Relaxed structures from a DFT study of V on Si's site at the intrinsic stacking fault on (111) in SiC (F-43m)

They can include metastable forms, forms that only their symmetry keeps from distorting, and reference structures, such as a clean host or a free molecule. Many lattices were held, and may come from another functional. Learned potentials proposed many of the starting structures, and made any amorphous part.

A periodic cell with the fault and a point defect at one site (132 C, 131 Si and 1 V atoms, charge +1), relaxed in r2SCAN:
264
Lattice="9.2362 -5.3325 0 0 10.6651 0 0 0 27.6685" pbc="T T T"
C 4.618 -2.667 1.876
C 7.697 -2.667 1.877
C 0 0 1.876
C 3.079 0 1.876
C 6.158 0 1.876
C 1.539 2.666 1.876
C 4.619 2.666 1.876
C 7.698 2.666 1.877
C 0 5.332 1.876
C 3.079 5.332 1.876
C 6.158 5.332 1.876
C 1.539 7.998 1.876
Si 6.157 -3.555 2.498
Si 1.54 -0.89 2.496
Si 4.618 -0.89 2.496
Si 7.697 -0.889 2.497
Si 0 1.777 2.496
Si 3.079 1.777 2.495
Si 6.158 1.777 2.496
Si 1.539 4.444 2.496
Si 4.619 4.444 2.496
Si 7.697 4.444 2.497
Si 0 7.109 2.498
Si 3.079 7.11 2.497
C 6.157 -3.556 4.391
C 4.619 -0.89 4.389
C 7.696 -0.889 4.39
C -0.001 1.777 4.389
C 3.079 1.777 4.389
C 6.159 1.777 4.389
C 1.539 4.444 4.389
C 4.619 4.444 4.389
C 7.698 4.444 4.39
C 0 7.11 4.391
C 3.079 7.109 4.39
C 1.539 9.775 4.389
Si 7.696 -4.444 5.011
Si 3.079 -1.778 5.006
Si 6.158 -1.779 5.011
Si 1.538 0.887 5.003
Si 4.62 0.887 5.003
Si 7.698 0.888 5.011
Si -0.001 3.555 5.006
Si 3.079 3.557 5.003
Si 6.158 3.555 5.006
Si 1.539 6.222 5.011
Si 4.618 6.222 5.011
Si 0 8.887 5.011
C 6.158 -1.778 6.905
C 9.235 -1.777 6.903
C 1.537 0.887 6.9
C 4.621 0.887 6.9
C 7.698 0.888 6.905
C 3.079 3.558 6.9
C 6.159 3.556 6.903
C 1.54 6.222 6.905
C 4.618 6.222 6.905
C 7.696 6.221 6.905
C -0.001 8.887 6.905
C 3.079 8.886 6.903
Si 4.62 -2.666 7.527
Si 7.696 -2.668 7.527
Si 3.079 0.002 7.499
Si 6.162 -0.003 7.525
Si 1.541 2.665 7.499
Si 4.617 2.665 7.499
Si 7.698 2.664 7.527
Si 0.002 5.334 7.527
Si 3.079 5.337 7.526
Si 6.156 5.334 7.527
Si 9.232 5.33 7.526
Si 1.537 7.999 7.527
C 4.62 -2.667 9.418
C 7.696 -2.668 9.418
C 3.079 -0.034 9.407
C 6.163 -0.003 9.417
C 1.51 2.683 9.407
C 4.647 2.683 9.407
C 7.697 2.665 9.418
C 0 5.334 9.418
C 3.079 5.339 9.418
C 6.157 5.334 9.418
C 9.231 5.329 9.418
C 1.538 7.998 9.418
V 3.078 1.778 10.046
Si 6.157 -3.555 10.051
Si 9.215 -3.571 10.058
Si 4.642 -0.9 10.058
Si 7.703 -0.892 10.05
Si 6.179 1.762 10.058
Si 7.691 4.44 10.05
Si 1.542 4.47 10.058
Si 4.615 4.47 10.058
Si 0 7.11 10.051
Si 3.079 7.117 10.05
Si 1.515 9.765 10.058
C 6.158 -3.555 11.933
C 9.232 -3.556 11.934
C 4.621 -0.892 11.935
C 7.699 -0.89 11.933
C 6.161 1.777 11.934
C 1.538 4.447 11.935
C 4.62 4.447 11.935
C 7.696 4.443 11.933
C 0 7.11 11.933
C 3.079 7.112 11.933
C 1.537 9.773 11.935
C 3.079 1.777 11.967
Si 6.163 -1.782 12.574
Si 9.235 -1.777 12.573
Si 1.516 0.875 12.577
Si 4.642 0.875 12.577
Si 7.703 0.886 12.574
Si 3.079 3.582 12.577
Si 6.16 3.556 12.573
Si 9.231 3.551 12.574
Si 1.539 6.228 12.574
Si 4.619 6.227 12.574
Si 7.691 6.218 12.574
Si 3.079 8.885 12.573
C 3.079 -1.778 14.456
C 6.158 -1.778 14.457
C 1.538 0.888 14.458
C 4.619 0.888 14.458
C 7.698 0.888 14.457
C 0 3.555 14.456
C 3.079 3.556 14.458
C 6.157 3.555 14.456
C 1.54 6.222 14.457
C 4.618 6.222 14.457
C 7.696 6.221 14.457
C -0.001 8.887 14.457
Si 6.158 -3.555 15.096
Si 9.233 -3.554 15.095
Si 4.619 -0.893 15.095
Si 7.697 -0.889 15.095
Si 3.079 1.777 15.093
Si 6.161 1.779 15.095
Si 1.536 4.446 15.095
Si 4.621 4.446 15.095
Si 7.697 4.444 15.095
Si 0 7.11 15.096
Si 3.079 7.109 15.095
Si 1.539 9.772 15.095
C 6.158 -3.555 16.98
C 1.54 -0.889 16.979
C 4.618 -0.889 16.979
C 7.698 -0.889 16.979
C 0 1.777 16.979
C 3.079 1.777 16.977
C 6.158 1.777 16.979
C 1.54 4.443 16.979
C 4.618 4.443 16.979
C 7.697 4.443 16.979
C 0.001 7.11 16.98
C 3.079 7.11 16.979
Si 7.697 -4.445 17.611
Si 3.079 -1.778 17.611
Si 6.158 -1.778 17.611
Si 1.54 0.888 17.61
Si 4.618 0.888 17.61
Si 7.698 0.888 17.611
Si 0 3.555 17.611
Si 3.079 3.555 17.61
Si 6.158 3.555 17.611
Si 1.54 6.221 17.611
Si 4.618 6.221 17.611
Si 0 8.887 17.611
C 7.697 -4.444 19.491
C 3.079 -1.778 19.491
C 6.158 -1.778 19.491
C 1.54 0.888 19.49
C 4.618 0.888 19.49
C 7.697 0.888 19.491
C 0 3.554 19.491
C 3.079 3.554 19.49
C 6.158 3.555 19.491
C 1.54 6.221 19.491
C 4.618 6.221 19.491
C 0 8.887 19.491
Si 4.618 -2.667 20.121
Si 7.697 -2.667 20.121
Si 0.001 0 20.121
Si 3.079 0 20.121
Si 6.158 0 20.121
Si 1.54 2.666 20.121
Si 4.618 2.666 20.121
Si 7.697 2.666 20.121
Si 0 5.332 20.121
Si 3.079 5.332 20.121
Si 6.158 5.332 20.121
Si 1.54 7.998 20.121
C 4.618 -2.666 22.005
C 7.697 -2.667 22.005
C 0 0 22.005
C 3.079 0 22.005
C 6.157 0 22.005
C 1.54 2.666 22.005
C 4.618 2.666 22.005
C 7.697 2.666 22.005
C 0 5.332 22.005
C 3.079 5.332 22.005
C 6.158 5.332 22.005
C 1.539 7.999 22.005
Si 6.158 -3.555 22.632
Si 1.54 -0.889 22.632
Si 4.618 -0.889 22.632
Si 7.697 -0.889 22.632
Si 0 1.777 22.632
Si 3.079 1.777 22.632
Si 6.158 1.777 22.632
Si 1.539 4.444 22.632
Si 4.618 4.444 22.632
Si 7.697 4.444 22.632
Si 0 7.11 22.632
Si 3.079 7.11 22.632
C 6.157 -3.555 24.518
C 1.539 -0.889 24.518
C 4.618 -0.889 24.518
C 7.697 -0.889 24.518
C 0 1.777 24.518
C 3.079 1.777 24.518
C 6.158 1.777 24.518
C 1.539 4.443 24.518
C 4.618 4.443 24.518
C 7.697 4.444 24.518
C 0 7.11 24.518
C 3.079 7.11 24.518
Si 7.697 -4.444 25.143
Si 3.079 -1.778 25.143
Si 6.157 -1.778 25.143
Si 1.54 0.889 25.143
Si 4.618 0.889 25.143
Si 7.697 0.888 25.143
Si 0 3.555 25.143
Si 3.079 3.555 25.143
Si 6.158 3.555 25.143
Si 1.539 6.221 25.143
Si 4.618 6.221 25.143
Si 0 8.887 25.143
C 7.697 -4.444 27.032
C 3.079 -1.778 27.032
C 6.157 -1.778 27.032
C 1.54 0.888 27.032
C 4.618 0.889 27.032
C 7.697 0.888 27.032
C 0 3.555 27.032
C 3.079 3.555 27.032
C 6.158 3.555 27.032
C 1.539 6.221 27.032
C 4.618 6.221 27.032
C 0 8.887 27.032
Si 4.618 -2.667 27.654
Si 7.697 -2.667 27.654
Si 0 0 27.654
Si 3.079 0 27.654
Si 6.158 0 27.654
Si 1.539 2.666 27.654
Si 4.618 2.666 27.654
Si 7.697 2.666 27.654
Si 0 5.332 27.654
Si 3.079 5.332 27.654
Si 6.158 5.332 27.654
Si 1.539 7.998 27.654

A periodic cell with the fault and a point defect at one site (132 C, 131 Si and 1 V atoms, charge +1), relaxed in r2SCAN:
264
Lattice="9.2362 -5.3325 0 0 10.6651 0 0 0 27.6685" pbc="T T T"
C 4.619 -2.666 1.878
C 7.696 -2.667 1.878
C 3.079 -0.033 1.866
C 6.163 -0.003 1.878
C 1.51 2.683 1.866
C 4.647 2.683 1.866
C 7.698 2.665 1.878
C 0 5.334 1.878
C 3.079 5.339 1.877
C 6.157 5.334 1.878
C 9.231 5.33 1.877
C 1.538 7.999 1.878
Si 6.157 -3.555 2.512
Si 9.215 -3.571 2.518
Si 4.642 -0.899 2.518
Si 7.703 -0.892 2.51
V 3.079 1.778 2.506
Si 6.178 1.762 2.518
Si 7.691 4.441 2.51
Si 1.542 4.47 2.518
Si 4.615 4.47 2.518
Si 0 7.11 2.512
Si 3.079 7.117 2.51
Si 1.515 9.766 2.518
C 6.157 -3.555 4.394
C 9.232 -3.555 4.396
C 4.62 -0.891 4.395
C 7.698 -0.889 4.393
C 3.079 1.778 4.427
C 6.161 1.778 4.395
C 1.538 4.448 4.395
C 4.619 4.448 4.395
C 7.696 4.443 4.393
C 0 7.11 4.394
C 3.079 7.112 4.393
C 1.537 9.774 4.395
Si 6.163 -1.781 5.03
Si 9.234 -1.776 5.03
Si 1.516 0.875 5.033
Si 4.642 0.876 5.033
Si 7.703 0.887 5.03
Si 3.079 3.583 5.033
Si 6.16 3.557 5.029
Si 9.231 3.552 5.03
Si 1.539 6.228 5.03
Si 4.619 6.228 5.03
Si 7.691 6.219 5.03
Si 3.079 8.886 5.029
C 7.696 -4.444 6.909
C 3.079 -1.777 6.907
C 6.158 -1.777 6.908
C 1.539 0.889 6.909
C 4.619 0.889 6.909
C 7.698 0.889 6.908
C 0 3.555 6.908
C 3.079 3.557 6.909
C 6.157 3.555 6.907
C 9.235 3.555 6.909
C 1.539 6.223 6.909
C 4.618 6.223 6.909
Si 4.618 -2.665 7.542
Si 7.697 -2.666 7.542
Si 3.079 -0.002 7.542
Si 6.162 -0.002 7.543
Si 1.538 2.668 7.542
Si 4.62 2.668 7.542
Si 7.697 2.666 7.542
Si 0.001 5.333 7.542
Si 3.079 5.338 7.543
Si 6.157 5.333 7.542
Si 9.232 5.331 7.543
Si 1.539 8 7.542
C 4.618 -2.666 9.421
C 7.697 -2.666 9.421
C 0 0 9.421
C 3.079 0.001 9.42
C 6.157 0 9.421
C 1.54 2.666 9.42
C 4.618 2.666 9.42
C 7.696 2.666 9.421
C 0 5.333 9.421
C 3.079 5.333 9.421
C 6.157 5.333 9.421
C 1.539 7.999 9.421
Si 6.157 -3.555 10.052
Si 1.539 -0.889 10.052
Si 4.618 -0.889 10.052
Si 7.697 -0.889 10.052
Si 0 1.778 10.052
Si 3.079 1.778 10.052
Si 6.158 1.778 10.052
Si 1.539 4.444 10.052
Si 4.618 4.444 10.052
Si 7.696 4.444 10.052
Si 0 7.11 10.052
Si 3.079 7.111 10.052
C 6.157 -3.555 11.933
C 1.539 -0.889 11.933
C 4.618 -0.889 11.933
C 7.697 -0.889 11.933
C 0 1.777 11.933
C 3.079 1.777 11.932
C 6.157 1.777 11.933
C 1.539 4.443 11.933
C 4.618 4.443 11.933
C 7.697 4.444 11.933
C 0 7.11 11.933
C 3.079 7.11 11.933
Si 7.697 -4.444 12.567
Si 3.079 -1.778 12.567
Si 6.157 -1.778 12.567
Si 1.539 0.889 12.567
Si 4.618 0.888 12.567
Si 7.697 0.889 12.567
Si 0 3.555 12.567
Si 3.079 3.555 12.567
Si 6.158 3.555 12.567
Si 1.539 6.221 12.567
Si 4.618 6.221 12.567
Si 0 8.887 12.567
C 7.697 -4.444 14.455
C 3.079 -1.778 14.455
C 6.157 -1.778 14.455
C 1.539 0.888 14.455
C 4.618 0.888 14.455
C 7.697 0.888 14.455
C 0 3.554 14.455
C 3.079 3.554 14.455
C 6.158 3.554 14.455
C 1.539 6.221 14.455
C 4.618 6.221 14.455
C 0 8.887 14.455
Si 6.158 -3.556 15.086
Si 1.539 -0.889 15.086
Si 4.618 -0.889 15.086
Si 7.697 -0.889 15.086
Si 0 1.777 15.086
Si 3.079 1.777 15.086
Si 6.158 1.777 15.086
Si 1.539 4.443 15.086
Si 4.618 4.443 15.086
Si 7.697 4.443 15.086
Si 0 7.109 15.086
Si 3.079 7.109 15.086
C 6.158 -3.556 16.976
C 1.54 -0.89 16.976
C 4.619 -0.89 16.976
C 7.697 -0.89 16.976
C 0 1.776 16.976
C 3.079 1.776 16.977
C 6.158 1.777 16.976
C 1.54 4.443 16.977
C 4.619 4.443 16.976
C 7.697 4.443 16.977
C 0 7.109 16.976
C 3.079 7.109 16.977
Si 7.697 -4.445 17.601
Si 3.079 -1.779 17.601
Si 6.158 -1.779 17.601
Si 1.54 0.888 17.601
Si 4.619 0.888 17.601
Si 7.697 0.888 17.601
Si 0 3.554 17.601
Si 3.079 3.554 17.601
Si 6.158 3.554 17.601
Si 1.54 6.22 17.601
Si 4.619 6.22 17.601
Si 0.001 8.887 17.601
C 7.698 -4.445 19.488
C 3.08 -1.779 19.488
C 6.158 -1.779 19.488
C 1.54 0.888 19.488
C 4.619 0.888 19.488
C 7.698 0.888 19.488
C 0.001 3.554 19.488
C 3.08 3.554 19.488
C 6.159 3.554 19.488
C 1.54 6.22 19.488
C 4.619 6.22 19.488
C 0.001 8.886 19.488
Si 4.619 -2.668 20.112
Si 7.697 -2.667 20.112
Si 0.001 -0.001 20.112
Si 3.08 -0.001 20.112
Si 6.158 -0.001 20.112
Si 1.54 2.665 20.112
Si 4.619 2.665 20.112
Si 7.698 2.665 20.112
Si 0.001 5.332 20.112
Si 3.08 5.332 20.112
Si 6.158 5.331 20.112
Si 1.54 7.998 20.112
C 4.619 -2.668 22.003
C 7.697 -2.667 22.003
C 0.001 -0.001 22.003
C 3.079 -0.001 22.003
C 6.158 -0.001 22.003
C 1.54 2.665 22.003
C 4.619 2.666 22.003
C 7.698 2.665 22.003
C 0 5.332 22.003
C 3.079 5.332 22.003
C 6.158 5.332 22.003
C 1.54 7.998 22.003
Si 6.158 -3.556 22.624
Si 4.619 -0.89 22.622
Si 7.697 -0.89 22.623
Si 0 1.777 22.622
Si 3.079 1.777 22.622
Si 6.159 1.777 22.622
Si 1.539 4.443 22.622
Si 4.619 4.443 22.622
Si 7.698 4.443 22.623
Si 0.001 7.109 22.624
Si 3.079 7.109 22.623
Si 1.54 9.775 22.623
C 6.158 -3.556 24.517
C 4.619 -0.89 24.515
C 7.697 -0.889 24.516
C -0.001 1.777 24.515
C 3.079 1.777 24.515
C 6.159 1.777 24.515
C 1.539 4.444 24.515
C 4.619 4.444 24.515
C 7.698 4.443 24.516
C 0 7.109 24.517
C 3.079 7.109 24.517
C 1.539 9.775 24.515
Si 7.696 -4.445 25.137
Si 3.079 -1.779 25.133
Si 6.158 -1.779 25.137
Si 1.538 0.887 25.129
Si 4.62 0.887 25.13
Si 7.698 0.888 25.137
Si 0 3.555 25.133
Si 3.079 3.557 25.129
Si 6.158 3.555 25.133
Si 1.539 6.222 25.137
Si 4.619 6.222 25.137
Si 0 8.886 25.137
C 6.158 -1.778 27.032
C 9.235 -1.777 27.03
C 1.537 0.887 27.027
C 4.621 0.887 27.027
C 7.698 0.888 27.032
C 3.079 3.558 27.027
C 6.159 3.556 27.03
C 1.54 6.222 27.032
C 4.618 6.222 27.032
C 7.696 6.22 27.032
C -0.001 8.887 27.032
C 3.079 8.886 27.03
Si 3.079 0.002 27.627
Si 1.541 2.665 27.626
Si 4.617 2.665 27.627
Si 4.62 -2.666 27.654
Si 7.696 -2.668 27.654
Si 6.162 -0.003 27.653
Si 7.698 2.664 27.654
Si 0.001 5.334 27.654
Si 3.079 5.337 27.653
Si 6.156 5.334 27.654
Si 9.232 5.33 27.653
Si 1.537 7.999 27.654

A periodic cell with the fault and a point defect at one site (132 C, 131 Si and 1 V atoms, charge +1), relaxed in r2SCAN:
264
Lattice="9.2362 -5.3325 0 0 10.6651 0 0 0 27.6685" pbc="T T T"
Si 7.7 -2.64 0.004
Si 3.1 -0.015 0.004
Si 6.158 0 -0.002
Si 1.537 2.693 0.004
Si 7.673 2.656 0.004
Si 3.079 5.333 -0.002
Si 6.136 5.317 0.004
Si 1.563 7.988 0.004
C 4.62 -2.667 1.88
C 7.696 -2.663 1.882
C 0 0 1.913
C 3.083 0 1.882
C 6.158 0 1.881
C 1.541 2.67 1.882
C 4.617 2.666 1.88
C 7.695 2.663 1.882
C 0 5.334 1.88
C 3.079 5.333 1.881
C 6.154 5.332 1.882
C 1.542 7.996 1.882
Si 6.156 -3.554 2.516
Si 1.563 -0.902 2.52
Si 4.624 -0.891 2.517
Si 7.697 -0.882 2.517
Si 0 1.805 2.52
Si 3.081 1.779 2.516
Si 6.152 1.774 2.517
Si 4.612 4.441 2.517
Si 7.674 4.43 2.52
Si 1.54 4.45 2.517
Si 0 7.108 2.516
Si 3.084 7.106 2.517
C 6.158 -3.555 4.394
C 1.541 -0.889 4.395
C 4.619 -0.889 4.395
C 7.698 -0.888 4.395
C 0.001 1.778 4.396
C 3.079 1.777 4.394
C 6.157 1.777 4.395
C 1.54 4.445 4.395
C 4.618 4.443 4.395
C 7.696 4.443 4.396
C 0.001 7.11 4.394
C 3.08 7.109 4.395
Si 7.696 -4.443 5.028
Si 3.083 -1.78 5.029
Si 6.159 -1.777 5.029
Si 1.542 0.89 5.028
Si 4.618 0.888 5.029
Si 7.697 0.889 5.029
Si 0.001 3.56 5.03
Si 3.079 3.555 5.029
Si 6.154 3.553 5.03
Si 1.54 6.222 5.029
Si 4.619 6.221 5.029
Si 0 8.885 5.028
C 7.698 -4.444 6.907
C 3.079 -1.778 6.908
C 6.158 -1.778 6.908
C 1.54 0.888 6.907
C 4.619 0.889 6.908
C 7.698 0.889 6.908
C 0.001 3.555 6.908
C 3.079 3.555 6.908
C 6.158 3.555 6.908
C 1.54 6.221 6.908
C 4.619 6.221 6.908
C 0.001 8.888 6.907
Si 4.619 -2.667 7.54
Si 7.698 -2.666 7.539
Si 0.001 0 7.539
Si 3.08 0 7.539
Si 6.158 0 7.539
Si 1.54 2.666 7.539
Si 4.618 2.666 7.54
Si 7.698 2.666 7.539
Si 0.001 5.333 7.54
Si 3.08 5.332 7.539
Si 6.158 5.333 7.539
Si 1.54 7.999 7.539
C 4.619 -2.666 9.42
C 7.698 -2.666 9.42
C 0.001 0 9.42
C 3.079 0 9.42
C 6.158 0 9.42
C 1.54 2.666 9.42
C 4.619 2.666 9.42
C 7.698 2.666 9.42
C 0.001 5.332 9.42
C 3.08 5.332 9.42
C 6.158 5.333 9.42
C 1.54 7.999 9.42
Si 6.158 -3.555 10.049
Si 1.54 -0.889 10.049
Si 4.619 -0.889 10.049
Si 7.698 -0.889 10.049
Si 0.001 1.777 10.049
Si 3.079 1.777 10.049
Si 6.158 1.777 10.049
Si 1.54 4.444 10.049
Si 4.619 4.444 10.049
Si 7.698 4.444 10.049
Si 0.001 7.11 10.049
Si 3.08 7.11 10.049
C 6.158 -3.555 11.932
C 1.54 -0.889 11.932
C 4.619 -0.889 11.932
C 7.697 -0.889 11.932
C 0.001 1.778 11.932
C 3.079 1.777 11.932
C 6.158 1.778 11.932
C 1.54 4.444 11.932
C 4.619 4.444 11.932
C 7.697 4.444 11.932
C 0.001 7.11 11.932
C 3.079 7.11 11.932
Si 7.698 -4.444 12.564
Si 3.079 -1.777 12.564
Si 6.158 -1.777 12.564
Si 1.54 0.889 12.564
Si 4.619 0.889 12.564
Si 7.697 0.889 12.564
Si 0.001 3.555 12.564
Si 3.079 3.555 12.564
Si 6.158 3.555 12.564
Si 1.54 6.221 12.564
Si 4.619 6.221 12.564
Si 0.001 8.888 12.564
C 7.697 -4.444 14.454
C 3.079 -1.777 14.454
C 6.158 -1.777 14.454
C 1.54 0.889 14.454
C 4.619 0.889 14.454
C 7.697 0.889 14.454
C 0.001 3.555 14.454
C 3.079 3.555 14.454
C 6.158 3.555 14.454
C 1.54 6.221 14.454
C 4.619 6.221 14.454
C 0.001 8.888 14.454
Si 6.158 -3.555 15.083
Si 1.54 -0.889 15.083
Si 4.619 -0.889 15.083
Si 7.698 -0.889 15.083
Si 0.001 1.778 15.083
Si 3.079 1.778 15.083
Si 6.158 1.778 15.083
Si 1.54 4.444 15.083
Si 4.619 4.444 15.083
Si 7.697 4.444 15.083
Si 0.001 7.11 15.083
Si 3.079 7.11 15.083
C 6.158 -3.555 16.976
C 1.54 -0.889 16.975
C 4.619 -0.888 16.975
C 7.697 -0.889 16.975
C 0.001 1.778 16.975
C 3.08 1.778 16.975
C 6.158 1.778 16.975
C 1.54 4.444 16.975
C 4.619 4.444 16.975
C 7.698 4.444 16.975
C 0.001 7.11 16.975
C 3.079 7.11 16.975
Si 7.697 -4.444 17.597
Si 3.079 -1.777 17.597
Si 6.158 -1.777 17.597
Si 1.54 0.889 17.597
Si 4.619 0.889 17.597
Si 7.698 0.889 17.597
Si 0.001 3.555 17.597
Si 3.08 3.555 17.597
Si 6.158 3.555 17.597
Si 1.54 6.221 17.598
Si 4.619 6.222 17.597
Si 0.001 8.888 17.597
C 7.697 -4.443 19.487
C 3.08 -1.777 19.487
C 6.158 -1.777 19.487
C 1.54 0.889 19.487
C 4.619 0.889 19.487
C 7.698 0.889 19.487
C 0.001 3.555 19.487
C 3.08 3.556 19.487
C 6.158 3.555 19.487
C 1.54 6.221 19.487
C 4.619 6.222 19.487
C 0.001 8.888 19.487
Si 4.619 -2.666 20.109
Si 7.697 -2.666 20.108
Si 0.001 0 20.107
Si 3.08 0 20.108
Si 6.158 0 20.11
Si 1.54 2.667 20.108
Si 4.619 2.666 20.109
Si 7.697 2.666 20.108
Si 0.001 5.333 20.109
Si 3.079 5.333 20.11
Si 6.158 5.333 20.108
Si 1.54 7.999 20.108
C 4.618 -2.666 22.003
C 7.697 -2.665 22.001
C 0 0 22.001
C 3.08 0 22.001
C 6.158 0 22.003
C 1.54 2.667 22.001
C 4.619 2.667 22.003
C 7.697 2.666 22.001
C 0 5.332 22.003
C 3.079 5.333 22.003
C 6.157 5.333 22.001
C 1.54 7.998 22.001
Si 6.157 -3.555 22.618
Si 1.542 -0.889 22.615
Si 4.619 -0.889 22.623
Si 7.697 -0.888 22.623
Si 0 1.78 22.615
Si 3.08 1.778 22.618
Si 6.157 1.777 22.623
Si 1.54 4.445 22.623
Si 4.618 4.444 22.623
Si 7.695 4.443 22.615
Si 0 7.11 22.618
Si 3.08 7.11 22.623
C 6.156 -3.554 24.515
C 1.542 -0.89 24.512
C 4.619 -0.889 24.517
C 7.697 -0.888 24.517
C 0 1.781 24.512
C 3.08 1.779 24.515
C 6.157 1.778 24.517
C 1.539 4.445 24.517
C 4.618 4.443 24.517
C 7.695 4.443 24.512
C 0 7.109 24.515
C 3.08 7.11 24.517
Si 7.698 -4.444 25.112
Si 3.083 -1.78 25.138
Si 6.159 -1.775 25.14
Si 1.538 0.888 25.112
Si 4.619 0.887 25.14
Si 7.695 0.889 25.14
Si 0 3.56 25.138
Si 3.078 3.557 25.14
Si 6.153 3.553 25.139
Si 1.542 6.222 25.14
Si 4.618 6.22 25.14
Si 0 8.889 25.112
C 7.668 -4.427 27.021
C 3.084 -1.78 27.032
C 6.158 -1.776 27.032
C 1.569 0.906 27.021
C 4.619 0.888 27.032
C 7.696 0.889 27.032
C 0 3.561 27.032
C 3.078 3.557 27.032
C 6.152 3.552 27.032
C 1.541 6.221 27.032
C 4.618 6.221 27.032
C 0 8.854 27.021
Si 4.624 -2.669 27.665
V 0 0 27.66
Si 4.612 2.663 27.665
Si 0 5.339 27.665
